Relaxed structures from a DFT study of the etch step (*O)SiF3 + COF2(g) → *OCOF + SiF4(g) (COF2 breaking the last Si-O back bond; once the site has reacted with 1 HF) on α-quartz SiO2(0001) with 9.7 geminal silanols per nm²

They can include metastable forms, forms that only their symmetry keeps from distorting, and reference structures, such as a clean host or a free molecule. Many lattices were held, and may come from another functional. Learned potentials proposed many of the starting structures, and made any amorphous part.

A slab (1 C, 5 F, 27 H, 83 O and 35 Si atoms), relaxed in r2SCAN+rVV10 with the first 56 atoms held:
151
Lattice="12.8783 0 0 -6.4392 11.153 0 0 0 25" pbc="T T F"
O 4.898 0.035 6
H 0.004 0.703 6.009
O 0.299 1.628 6
H 8.283 2.296 6.009
O 8.578 3.221 6
H 3.683 3.89 6.009
O 3.978 4.815 6
H -0.916 5.483 6.009
O -0.621 6.408 6
H 7.363 7.076 6.009
O 7.658 8.001 6
H 2.764 8.669 6.009
O 3.058 9.595 6
H -1.836 10.263 6.009
H 6.634 0.006 6.192
H 2.035 1.599 6.192
H 10.314 3.192 6.192
H 5.714 4.786 6.192
H 1.115 6.379 6.192
H -3.484 7.972 6.192
H 4.794 9.565 6.192
O 7.541 0.274 6.441
O 2.942 1.867 6.441
O -1.658 3.46 6.441
O 6.621 5.053 6.441
O 2.022 6.647 6.441
O -2.578 8.24 6.441
O 5.701 9.833 6.441
Si 4.106 0.968 7.098
Si -0.493 2.562 7.098
Si 7.786 4.155 7.098
Si 3.187 5.748 7.098
Si -1.413 7.341 7.098
Si 6.866 8.935 7.098
Si 2.267 10.528 7.098
O 9.677 0.513 7.697
O 5.077 2.107 7.697
O 0.478 3.7 7.697
O 8.757 5.293 7.697
O 4.157 6.887 7.697
O -0.442 8.48 7.697
O -5.042 10.073 7.697
O -0.869 1.538 8.291
O 7.41 3.131 8.291
O 2.81 4.724 8.291
O -1.789 6.317 8.291
O 6.49 7.911 8.291
O 1.891 9.504 8.291
O -2.709 11.097 8.291
Si 10.744 0.739 8.89
Si 6.144 2.333 8.89
Si 1.545 3.926 8.89
Si -3.054 5.519 8.89
Si 5.225 7.113 8.89
Si 0.625 8.706 8.89
Si -3.974 10.299 8.89
O 6.638 0.913 9.475
O 2.051 2.518 9.499
O 10.303 4.105 9.493
O 5.703 5.692 9.48
O 1.084 7.29 9.509
O -3.492 8.883 9.48
O 4.8 10.471 9.466
O 10.038 1.565 10.079
O 5.477 3.159 10.105
O 0.853 4.758 10.088
O 9.135 6.381 10.094
O 4.528 7.938 10.087
O -0.071 9.542 10.085
O -4.645 11.136 10.099
Si 1.748 1.479 10.699
Si 9.984 3.057 10.683
Si 5.423 4.66 10.692
Si 0.821 6.243 10.716
Si -3.733 7.876 10.72
Si 4.466 9.44 10.662
Si -0.122 11.037 10.679
O 4.85 0.132 11.298
O 0.266 1.693 11.306
O 8.513 3.285 11.302
O 3.955 4.841 11.337
O 2.99 9.685 11.263
O -0.611 6.431 11.433
O 7.754 8.214 11.481
O -1.786 3.247 11.842
O 6.548 4.919 11.825
O 1.968 6.462 11.834
O -2.553 8.1 11.794
O 5.563 9.65 11.826
O 7.408 0.086 11.857
O 2.837 1.675 11.886
Si 2.316 10.573 12.435
Si 4.138 0.943 12.5
Si -0.459 2.581 12.451
Si 7.846 4.202 12.459
Si 3.25 5.736 12.485
Si -1.332 7.367 12.54
Si 6.86 9.026 12.545
O 9.787 0.553 12.927
O 0.566 3.711 12.958
O 8.943 5.259 12.983
O 4.307 6.819 13.021
O 5.174 1.992 13.148
O -0.282 8.46 13.1
O -5.193 10.345 13.154
H -5.814 11.047 13.425
O -0.813 1.605 13.703
O 7.399 3.305 13.719
O 2.802 4.831 13.748
O 1.986 9.65 13.72
O -2.718 11.059 13.665
O -1.845 6.55 13.83
O 6.434 8.114 13.79
Si 10.754 0.78 14.216
Si 1.511 4 14.244
Si 6.225 2.383 14.322
Si -3 5.507 14.298
Si 5.235 7.166 14.307
F -3.817 8.689 14.339
Si 0.762 8.77 14.299
Si -3.654 10.229 14.652
O -2.08 4.247 14.778
O 4.972 10.605 14.822
O 2.13 2.657 14.903
O 7.037 1.151 14.985
O 6.024 5.921 14.965
O 1.481 7.482 14.961
H 10.382 3.428 15.118
H 1.046 6.621 15.149
H 4.536 9.777 15.102
H 6.707 0.245 15.177
H -0.331 4.743 15.224
H 5.635 5.059 15.217
H 8.96 1.56 15.284
O 9.926 1.705 15.279
O 0.634 4.915 15.278
H 3.35 7.786 15.327
O 5.449 3.307 15.424
H 8.013 6.137 15.354
O 4.302 8.003 15.356
O 0.03 9.727 15.405
H 1.616 2.106 15.5
O 8.961 6.007 15.521
F -4.762 11.002 15.485
H -0.901 9.582 15.638
H 4.707 2.904 15.9
F -2.615 10.033 15.906
O 3.77 1.635 17.132
C 4.174 0.711 17.745
F 5.412 0.282 17.758
F -2.976 11.12 18.55

A slab (1 C, 5 F, 27 H, 83 O and 35 Si atoms), relaxed in r2SCAN+rVV10 with the first 56 atoms held:
151
Lattice="12.8783 0 0 -6.4392 11.153 0 0 0 25" pbc="T T F"
O 4.898 0.035 6
H 0.004 0.703 6.009
O 0.299 1.628 6
H 8.283 2.296 6.009
O 8.578 3.221 6
H 3.683 3.89 6.009
O 3.978 4.815 6
H -0.916 5.483 6.009
O -0.621 6.408 6
H 7.363 7.076 6.009
O 7.658 8.001 6
H 2.764 8.669 6.009
O 3.058 9.595 6
H -1.836 10.263 6.009
H 6.634 0.006 6.192
H 2.035 1.599 6.192
H 10.314 3.192 6.192
H 5.714 4.786 6.192
H 1.115 6.379 6.192
H -3.484 7.972 6.192
H 4.794 9.565 6.192
O 7.541 0.274 6.441
O 2.942 1.867 6.441
O -1.658 3.46 6.441
O 6.621 5.053 6.441
O 2.022 6.647 6.441
O -2.578 8.24 6.441
O 5.701 9.833 6.441
Si 4.106 0.968 7.098
Si -0.493 2.562 7.098
Si 7.786 4.155 7.098
Si 3.187 5.748 7.098
Si -1.413 7.341 7.098
Si 6.866 8.935 7.098
Si 2.267 10.528 7.098
O 9.677 0.513 7.697
O 5.077 2.107 7.697
O 0.478 3.7 7.697
O 8.757 5.293 7.697
O 4.157 6.887 7.697
O -0.442 8.48 7.697
O -5.042 10.073 7.697
O -0.869 1.538 8.291
O 7.41 3.131 8.291
O 2.81 4.724 8.291
O -1.789 6.317 8.291
O 6.49 7.911 8.291
O 1.891 9.504 8.291
O -2.709 11.097 8.291
Si 10.744 0.739 8.89
Si 6.144 2.333 8.89
Si 1.545 3.926 8.89
Si -3.054 5.519 8.89
Si 5.225 7.113 8.89
Si 0.625 8.706 8.89
Si -3.974 10.299 8.89
O 4.818 10.467 9.439
O 6.665 0.915 9.452
O 2.067 2.539 9.547
O 10.309 4.101 9.477
O 5.68 5.684 9.483
O 1.062 7.297 9.538
O -3.481 8.89 9.484
O 10.039 1.559 10.081
O 5.468 3.144 10.11
O 0.828 4.77 10.074
O 9.148 6.389 10.099
O 4.5 7.936 10.068
O -0.072 9.548 10.082
O -4.639 11.146 10.093
Si 4.455 9.441 10.633
Si 1.732 1.472 10.722
Si 9.99 3.058 10.67
Si 5.4 4.651 10.692
Si 0.797 6.24 10.738
Si -3.737 7.889 10.731
Si -0.1 11.045 10.652
O 4.855 0.171 11.239
O 2.965 9.739 11.18
O 0.248 1.7 11.296
O 8.508 3.292 11.263
O 3.939 4.803 11.358
O -0.615 6.445 11.501
O 7.738 8.233 11.458
O -1.791 3.259 11.832
O 6.531 4.909 11.817
O 1.956 6.436 11.848
O -2.56 8.122 11.814
O 5.512 9.624 11.819
O 7.391 0.107 11.859
O 2.813 1.63 11.952
Si 4.201 0.996 12.439
Si 7.851 4.214 12.418
Si 2.325 10.596 12.389
Si -0.47 2.579 12.452
Si 3.233 5.707 12.504
Si 6.861 9.084 12.528
Si -1.355 7.393 12.594
O 9.777 0.572 12.916
O 0.576 3.696 12.94
O 8.939 5.282 12.928
O 4.288 6.8 13.016
O 5.197 2.055 13.114
O -5.192 10.37 13.075
O -0.294 8.464 13.191
O 2.026 9.626 13.64
H -5.735 10.936 13.643
O -2.457 10.969 13.645
O -0.841 1.627 13.702
O 7.447 3.315 13.695
O 2.777 4.802 13.773
O 6.425 8.134 13.758
O -1.933 6.604 13.881
Si 10.749 0.785 14.209
Si 6.267 2.413 14.297
Si 1.409 4.084 14.277
Si -3.05 5.494 14.278
Si 5.248 7.168 14.273
Si 0.846 8.762 14.302
O -2.097 4.254 14.729
O 4.964 10.603 14.809
C 3.907 0.085 14.903
O 7.05 1.16 14.94
O 6.054 5.893 14.865
F -4.039 8.466 14.883
O 1.537 7.484 14.987
H 10.398 3.426 15.089
H -0.449 4.932 15.124
O 0.506 5.157 15.115
H 1.06 6.614 15.097
H 4.53 9.776 15.089
H 6.765 0.258 15.204
H 2.409 2.225 15.162
H 5.643 5.057 15.159
H 8.961 1.568 15.291
O 9.926 1.707 15.281
O 1.692 2.864 15.271
H 7.883 5.904 15.3
H 3.372 7.742 15.332
O 5.513 3.34 15.414
O 4.323 7.968 15.355
O 3.724 1.136 15.461
O 8.84 5.876 15.5
O 0.253 9.765 15.466
F -2.33 10.148 15.638
H 4.758 2.941 15.858
H -0.295 9.383 16.156
Si -4.534 8.659 16.352
F -4.91 10.173 16.522
F 7.071 7.822 16.686
F -3.392 8.305 17.36

A slab (1 C, 5 F, 27 H, 83 O and 35 Si atoms), relaxed in r2SCAN+rVV10 with the first 56 atoms held:
151
Lattice="12.8783 0 0 -6.4392 11.153 0 0 0 25" pbc="T T F"
O 4.898 0.035 6
H 0.004 0.703 6.009
O 0.299 1.628 6
H 8.283 2.296 6.009
O 8.578 3.221 6
H 3.683 3.89 6.009
O 3.978 4.815 6
H -0.916 5.483 6.009
O -0.621 6.408 6
H 7.363 7.076 6.009
O 7.658 8.001 6
H 2.764 8.669 6.009
O 3.058 9.595 6
H -1.836 10.263 6.009
H 6.634 0.006 6.192
H 2.035 1.599 6.192
H 10.314 3.192 6.192
H 5.714 4.786 6.192
H 1.115 6.379 6.192
H -3.484 7.972 6.192
H 4.794 9.565 6.192
O 7.541 0.274 6.441
O 2.942 1.867 6.441
O -1.658 3.46 6.441
O 6.621 5.053 6.441
O 2.022 6.647 6.441
O -2.578 8.24 6.441
O 5.701 9.833 6.441
Si 4.106 0.968 7.098
Si -0.493 2.562 7.098
Si 7.786 4.155 7.098
Si 3.187 5.748 7.098
Si -1.413 7.341 7.098
Si 6.866 8.935 7.098
Si 2.267 10.528 7.098
O 9.677 0.513 7.697
O 5.077 2.107 7.697
O 0.478 3.7 7.697
O 8.757 5.293 7.697
O 4.157 6.887 7.697
O -0.442 8.48 7.697
O -5.042 10.073 7.697
O -0.869 1.538 8.291
O 7.41 3.131 8.291
O 2.81 4.724 8.291
O -1.789 6.317 8.291
O 6.49 7.911 8.291
O 1.891 9.504 8.291
O -2.709 11.097 8.291
Si 10.744 0.739 8.89
Si 6.144 2.333 8.89
Si 1.545 3.926 8.89
Si -3.054 5.519 8.89
Si 5.225 7.113 8.89
Si 0.625 8.706 8.89
Si -3.974 10.299 8.89
O 6.633 0.911 9.475
O 2.05 2.518 9.499
O 10.3 4.107 9.5
O 5.705 5.692 9.477
O 1.083 7.286 9.5
O -3.49 8.884 9.479
O 4.797 10.47 9.466
O 10.045 1.567 10.084
O 5.479 3.16 10.104
O 0.857 4.758 10.092
O 9.136 6.383 10.094
O 4.524 7.937 10.085
O -0.067 9.537 10.088
O -4.65 11.135 10.095
Si 1.745 1.476 10.697
Si 9.993 3.058 10.694
Si 5.43 4.661 10.691
Si 0.828 6.247 10.713
Si -3.731 7.878 10.72
Si 4.464 9.438 10.662
Si -0.124 11.033 10.678
O 4.841 0.112 11.29
O 0.265 1.693 11.306
O 8.527 3.278 11.327
O 3.965 4.844 11.343
O 2.989 9.688 11.263
O -0.598 6.438 11.443
O 7.757 8.217 11.481
O -1.767 3.258 11.845
O 6.56 4.922 11.818
O 1.982 6.476 11.82
O -2.549 8.1 11.791
O 5.56 9.645 11.827
O 7.403 0.088 11.857
O 2.834 1.667 11.884
Si 2.314 10.578 12.434
Si 4.139 0.935 12.488
Si -0.449 2.577 12.46
Si 7.85 4.207 12.47
Si 3.263 5.756 12.477
Si -1.327 7.376 12.543
Si 6.866 9.036 12.544
O 9.782 0.56 12.926
O 0.598 3.682 12.98
O 8.947 5.266 12.991
O 4.323 6.837 13.01
O 5.184 1.993 13.104
O -0.288 8.478 13.109
O -5.188 10.356 13.138
H -5.81 11.049 13.429
O -0.814 1.601 13.705
O 7.385 3.329 13.739
O 2.808 4.868 13.75
O 1.985 9.658 13.722
O -2.702 11.072 13.679
O -1.836 6.555 13.832
O 6.449 8.125 13.795
Si 10.749 0.781 14.217
Si 6.195 2.401 14.306
Si 1.538 4.013 14.258
Si -2.989 5.511 14.301
Si 5.245 7.179 14.303
F -3.795 8.705 14.349
Si 0.759 8.785 14.305
Si -3.626 10.239 14.675
O -2.068 4.249 14.775
O 4.961 10.605 14.824
O 2.228 2.707 14.933
O 7.013 1.188 14.994
O 6.024 5.928 14.962
O 1.479 7.491 14.957
H 10.394 3.431 15.116
H 4.529 9.773 15.101
H 6.685 0.286 15.202
H -0.323 4.727 15.226
H 5.625 5.064 15.195
H 1.04 6.637 15.161
H 8.96 1.578 15.286
O 9.927 1.714 15.278
O 0.641 4.902 15.294
H 3.354 7.793 15.321
O 4.305 8.013 15.349
O 5.343 3.315 15.363
H 8.03 6.144 15.366
O 0.04 9.742 15.418
H 4.433 3.037 15.547
O 8.976 6.008 15.529
F -4.753 11.008 15.479
H 1.784 2.192 15.614
H -0.885 9.596 15.669
F -2.598 10.051 15.931
O 3.554 1.611 17.212
F 5.375 0.474 17.768
C 4.095 0.758 17.82
F -2.911 11.104 18.681

A slab (1 C, 5 F, 27 H, 83 O and 35 Si atoms), relaxed in r2SCAN+rVV10 with the first 56 atoms held:
151
Lattice="12.8783 0 0 -6.4392 11.153 0 0 0 25" pbc="T T F"
O 4.898 0.035 6
H 0.004 0.703 6.009
O 0.299 1.628 6
H 8.283 2.296 6.009
O 8.578 3.221 6
H 3.683 3.89 6.009
O 3.978 4.815 6
H -0.916 5.483 6.009
O -0.621 6.408 6
H 7.363 7.076 6.009
O 7.658 8.001 6
H 2.764 8.669 6.009
O 3.058 9.595 6
H -1.836 10.263 6.009
H 6.634 0.006 6.192
H 2.035 1.599 6.192
H 10.314 3.192 6.192
H 5.714 4.786 6.192
H 1.115 6.379 6.192
H -3.484 7.972 6.192
H 4.794 9.565 6.192
O 7.541 0.274 6.441
O 2.942 1.867 6.441
O -1.658 3.46 6.441
O 6.621 5.053 6.441
O 2.022 6.647 6.441
O -2.578 8.24 6.441
O 5.701 9.833 6.441
Si 4.106 0.968 7.098
Si -0.493 2.562 7.098
Si 7.786 4.155 7.098
Si 3.187 5.748 7.098
Si -1.413 7.341 7.098
Si 6.866 8.935 7.098
Si 2.267 10.528 7.098
O 9.677 0.513 7.697
O 5.077 2.107 7.697
O 0.478 3.7 7.697
O 8.757 5.293 7.697
O 4.157 6.887 7.697
O -0.442 8.48 7.697
O -5.042 10.073 7.697
O -0.869 1.538 8.291
O 7.41 3.131 8.291
O 2.81 4.724 8.291
O -1.789 6.317 8.291
O 6.49 7.911 8.291
O 1.891 9.504 8.291
O -2.709 11.097 8.291
Si 10.744 0.739 8.89
Si 6.144 2.333 8.89
Si 1.545 3.926 8.89
Si -3.054 5.519 8.89
Si 5.225 7.113 8.89
Si 0.625 8.706 8.89
Si -3.974 10.299 8.89
O 6.637 0.913 9.475
O 2.051 2.518 9.498
O 10.304 4.105 9.492
O 5.701 5.692 9.48
O 1.084 7.29 9.51
O -3.493 8.883 9.479
O 4.8 10.471 9.466
O 10.037 1.564 10.079
O 5.477 3.159 10.105
O 0.854 4.758 10.088
O 9.136 6.381 10.095
O 4.528 7.938 10.087
O -0.071 9.542 10.085
O -4.644 11.136 10.099
Si 1.749 1.479 10.699
Si 9.984 3.057 10.682
Si 5.422 4.66 10.692
Si 0.823 6.243 10.717
Si -3.731 7.877 10.72
Si 4.467 9.439 10.663
Si -0.122 11.037 10.679
O 4.85 0.131 11.3
O 0.268 1.695 11.307
O 8.514 3.287 11.299
O 3.955 4.838 11.339
O 2.992 9.685 11.265
O -0.608 6.431 11.436
O 7.757 8.215 11.483
O -1.787 3.246 11.841
O 6.547 4.92 11.824
O 1.971 6.461 11.834
O -2.55 8.102 11.792
O 5.565 9.649 11.826
O 7.408 0.087 11.857
O 2.839 1.678 11.885
Si 2.316 10.574 12.435
Si 4.14 0.945 12.501
Si -0.459 2.582 12.451
Si 7.847 4.204 12.457
Si 3.251 5.733 12.487
Si -1.331 7.369 12.541
Si 6.862 9.027 12.546
O 9.786 0.555 12.927
O 0.563 3.714 12.958
O 8.942 5.263 12.98
O 4.311 6.813 13.024
O 5.177 1.993 13.148
O -0.282 8.463 13.103
O -5.192 10.346 13.155
H -5.814 11.047 13.427
O -0.813 1.606 13.703
O 7.404 3.305 13.717
O 1.986 9.652 13.721
O -2.719 11.064 13.667
O 2.8 4.83 13.751
O -1.846 6.552 13.83
O 6.437 8.114 13.79
Si 10.754 0.781 14.215
Si 1.508 4 14.246
Si 6.229 2.384 14.321
Si -3.001 5.508 14.296
Si 5.238 7.165 14.309
F -3.813 8.693 14.343
Si 0.762 8.772 14.3
Si -3.654 10.232 14.654
O -2.082 4.247 14.773
O 4.972 10.604 14.819
O 2.124 2.655 14.904
O 7.041 1.153 14.986
O 6.03 5.924 14.971
O 1.483 7.483 14.959
H 10.379 3.428 15.113
H 4.536 9.776 15.098
H 6.711 0.247 15.178
H -0.333 4.744 15.224
H 5.646 5.059 15.219
H 1.047 6.623 15.151
H 8.963 1.56 15.287
O 9.928 1.706 15.28
O 0.632 4.916 15.281
H 3.351 7.787 15.323
O 5.458 3.312 15.422
H 8.012 6.135 15.355
O 4.303 8.004 15.355
O 0.033 9.729 15.409
H 1.612 2.111 15.508
O 8.96 6.006 15.52
F -4.764 11.002 15.487
H -0.899 9.588 15.64
H 4.723 2.91 15.91
F -2.613 10.043 15.908
O 3.762 1.663 17.129
C 4.143 0.732 17.747
F 5.378 0.297 17.788
F -3.031 11.14 18.526

A slab (1 C, 5 F, 27 H, 83 O and 35 Si atoms), relaxed in r2SCAN+rVV10 with the first 56 atoms held:
151
Lattice="12.8783 0 0 -6.4392 11.153 0 0 0 25" pbc="T T F"
O 4.898 0.035 6
H 0.004 0.703 6.009
O 0.299 1.628 6
H 8.283 2.296 6.009
O 8.578 3.221 6
H 3.683 3.89 6.009
O 3.978 4.815 6
H -0.916 5.483 6.009
O -0.621 6.408 6
H 7.363 7.076 6.009
O 7.658 8.001 6
H 2.764 8.669 6.009
O 3.058 9.595 6
H -1.836 10.263 6.009
H 6.634 0.006 6.192
H 2.035 1.599 6.192
H 10.314 3.192 6.192
H 5.714 4.786 6.192
H 1.115 6.379 6.192
H -3.484 7.972 6.192
H 4.794 9.565 6.192
O 7.541 0.274 6.441
O 2.942 1.867 6.441
O -1.658 3.46 6.441
O 6.621 5.053 6.441
O 2.022 6.647 6.441
O -2.578 8.24 6.441
O 5.701 9.833 6.441
Si 4.106 0.968 7.098
Si -0.493 2.562 7.098
Si 7.786 4.155 7.098
Si 3.187 5.748 7.098
Si -1.413 7.341 7.098
Si 6.866 8.935 7.098
Si 2.267 10.528 7.098
O 9.677 0.513 7.697
O 5.077 2.107 7.697
O 0.478 3.7 7.697
O 8.757 5.293 7.697
O 4.157 6.887 7.697
O -0.442 8.48 7.697
O -5.042 10.073 7.697
O -0.869 1.538 8.291
O 7.41 3.131 8.291
O 2.81 4.724 8.291
O -1.789 6.317 8.291
O 6.49 7.911 8.291
O 1.891 9.504 8.291
O -2.709 11.097 8.291
Si 10.744 0.739 8.89
Si 6.144 2.333 8.89
Si 1.545 3.926 8.89
Si -3.054 5.519 8.89
Si 5.225 7.113 8.89
Si 0.625 8.706 8.89
Si -3.974 10.299 8.89
O 6.621 0.91 9.484
O 2.052 2.517 9.494
O 10.297 4.109 9.507
O 5.712 5.694 9.474
O 1.08 7.282 9.49
O -3.487 8.886 9.482
O 4.799 10.471 9.468
O 10.054 1.571 10.087
O 5.478 3.163 10.103
O 0.859 4.757 10.095
O 9.137 6.384 10.094
O 4.515 7.935 10.079
O -0.067 9.534 10.091
O -4.65 11.135 10.093
Si 1.745 1.476 10.693
Si 10.008 3.06 10.706
Si 5.436 4.665 10.688
Si 0.826 6.249 10.707
Si -3.732 7.878 10.721
Si 4.46 9.435 10.661
Si -0.129 11.028 10.686
O 4.839 0.092 11.315
O 0.268 1.695 11.301
O 3.973 4.858 11.339
O 2.982 9.692 11.252
O 8.544 3.269 11.353
O -0.596 6.442 11.44
O 7.753 8.213 11.478
O -1.743 3.269 11.847
O 6.571 4.922 11.81
O 1.983 6.491 11.808
O -2.553 8.097 11.798
O 5.547 9.625 11.835
O 7.4 0.087 11.862
O 2.841 1.675 11.873
Si 2.315 10.577 12.431
Si 4.14 0.952 12.489
Si -0.431 2.573 12.469
Si 7.851 4.206 12.479
Si 3.273 5.788 12.46
Si -1.327 7.374 12.545
Si 6.87 9.041 12.543
O 9.78 0.56 12.925
O 0.636 3.65 13.004
O 8.942 5.263 13.012
O 4.334 6.883 12.968
O 5.196 2.029 13.066
O -0.29 8.475 13.119
O -5.182 10.358 13.106
H -5.794 11.037 13.446
O -0.815 1.592 13.699
O 1.993 9.648 13.713
O -2.695 11.146 13.73
O 7.359 3.342 13.751
O 2.834 4.923 13.752
O -1.829 6.545 13.83
O 6.473 8.119 13.802
Si 10.754 0.776 14.213
Si 6.209 2.353 14.29
Si 1.587 4.021 14.262
Si -2.978 5.505 14.311
Si 5.243 7.19 14.278
Si 0.774 8.772 14.303
F -3.687 8.752 14.402
Si -3.565 10.283 14.747
O -2.062 4.244 14.786
O 4.956 10.592 14.815
O 7.052 1.139 14.937
O 5.993 5.9 14.915
O 2.232 2.714 14.968
O 1.491 7.481 14.958
H 3.183 2.797 15.14
H 10.404 3.419 15.121
H 1.063 6.61 15.133
H 4.513 9.773 15.102
H 6.727 0.241 15.18
H -0.283 4.731 15.23
H 5.536 5.097 15.21
H 8.964 1.563 15.274
O 9.929 1.707 15.276
O 0.675 4.935 15.268
H 3.348 7.775 15.303
O 4.301 7.991 15.344
O 5.272 3.11 15.417
H 8.056 6.174 15.365
O 0.072 9.736 15.426
O 8.995 6.018 15.542
F -4.771 10.944 15.505
H -0.841 9.582 15.71
F -2.536 10.167 16.004
H 5.343 2.731 16.308
O 5.207 1.342 17.621
F 3.025 1.057 17.87
C 4.28 0.739 18.039
F -2.087 10.813 18.772

A slab (1 C, 5 F, 27 H, 83 O and 35 Si atoms), relaxed in r2SCAN+rVV10 with the first 56 atoms held:
151
Lattice="12.8783 0 0 -6.4392 11.153 0 0 0 25" pbc="T T F"
O 4.898 0.035 6
H 0.004 0.703 6.009
O 0.299 1.628 6
H 8.283 2.296 6.009
O 8.578 3.221 6
H 3.683 3.89 6.009
O 3.978 4.815 6
H -0.916 5.483 6.009
O -0.621 6.408 6
H 7.363 7.076 6.009
O 7.658 8.001 6
H 2.764 8.669 6.009
O 3.058 9.595 6
H -1.836 10.263 6.009
H 6.634 0.006 6.192
H 2.035 1.599 6.192
H 10.314 3.192 6.192
H 5.714 4.786 6.192
H 1.115 6.379 6.192
H -3.484 7.972 6.192
H 4.794 9.565 6.192
O 7.541 0.274 6.441
O 2.942 1.867 6.441
O -1.658 3.46 6.441
O 6.621 5.053 6.441
O 2.022 6.647 6.441
O -2.578 8.24 6.441
O 5.701 9.833 6.441
Si 4.106 0.968 7.098
Si -0.493 2.562 7.098
Si 7.786 4.155 7.098
Si 3.187 5.748 7.098
Si -1.413 7.341 7.098
Si 6.866 8.935 7.098
Si 2.267 10.528 7.098
O 9.677 0.513 7.697
O 5.077 2.107 7.697
O 0.478 3.7 7.697
O 8.757 5.293 7.697
O 4.157 6.887 7.697
O -0.442 8.48 7.697
O -5.042 10.073 7.697
O -0.869 1.538 8.291
O 7.41 3.131 8.291
O 2.81 4.724 8.291
O -1.789 6.317 8.291
O 6.49 7.911 8.291
O 1.891 9.504 8.291
O -2.709 11.097 8.291
Si 10.744 0.739 8.89
Si 6.144 2.333 8.89
Si 1.545 3.926 8.89
Si -3.054 5.519 8.89
Si 5.225 7.113 8.89
Si 0.625 8.706 8.89
Si -3.974 10.299 8.89
O 6.631 0.911 9.477
O 2.051 2.519 9.503
O 10.299 4.106 9.499
O 5.706 5.693 9.477
O 1.084 7.287 9.501
O -3.488 8.885 9.48
O 4.799 10.469 9.463
O 10.045 1.567 10.084
O 5.479 3.161 10.104
O 0.856 4.76 10.091
O 9.137 6.383 10.094
O 4.518 7.936 10.082
O -0.068 9.538 10.088
O -4.65 11.135 10.094
Si 1.745 1.475 10.699
Si 9.993 3.058 10.693
Si 5.431 4.662 10.691
Si 0.828 6.248 10.714
Si -3.733 7.879 10.72
Si 4.458 9.437 10.658
Si -0.126 11.033 10.68
O 4.84 0.11 11.296
O 0.264 1.692 11.306
O 8.528 3.278 11.328
O 3.966 4.844 11.342
O 2.981 9.692 11.251
O -0.597 6.442 11.444
O 7.752 8.218 11.475
O -1.767 3.26 11.843
O 6.562 4.924 11.816
O 1.983 6.475 11.821
O -2.554 8.101 11.795
O 5.547 9.639 11.828
O 7.4 0.089 11.86
O 2.833 1.664 11.889
Si 2.314 10.578 12.429
Si 4.142 0.94 12.492
Si -0.449 2.579 12.458
Si 7.853 4.211 12.469
Si 3.265 5.757 12.477
Si -1.328 7.379 12.545
Si 6.863 9.043 12.538
O 9.786 0.558 12.921
O 0.599 3.685 12.974
O 8.95 5.269 12.987
O 4.328 6.836 13.008
O 5.187 2.002 13.1
O -0.29 8.481 13.114
O -5.191 10.364 13.112
H -5.811 11.051 13.418
O -0.817 1.608 13.706
O 7.387 3.337 13.74
O 2.811 4.867 13.749
O 1.993 9.652 13.714
O -2.688 11.085 13.696
O -1.836 6.559 13.834
O 6.454 8.131 13.792
Si 10.747 0.786 14.215
Si 6.199 2.404 14.303
Si 1.537 4.015 14.253
Si -2.99 5.515 14.301
Si 5.251 7.183 14.299
Si 0.768 8.782 14.303
F -3.776 8.726 14.378
Si -3.589 10.253 14.709
O -2.07 4.255 14.778
O 4.958 10.614 14.832
O 2.221 2.708 14.933
O 7.021 1.188 14.982
O 6.032 5.933 14.959
O 1.483 7.485 14.953
H 10.392 3.432 15.112
H 4.526 9.781 15.1
H 6.695 0.287 15.195
H -0.326 4.732 15.219
H 5.63 5.072 15.193
H 1.044 6.629 15.151
H 8.952 1.585 15.273
O 9.919 1.723 15.268
O 0.639 4.908 15.286
H 3.358 7.789 15.316
O 4.308 8.013 15.345
O 5.349 3.309 15.369
H 8.024 6.144 15.36
O 0.063 9.745 15.421
O 8.972 6.017 15.525
F -4.741 11.013 15.479
H 1.762 2.186 15.598
H 4.44 3.03 15.556
H -0.849 9.584 15.704
F -2.572 10.076 15.967
O 3.55 1.639 17.226
F 5.43 0.559 17.69
C 4.146 0.807 17.81
F -2.792 11.143 18.703
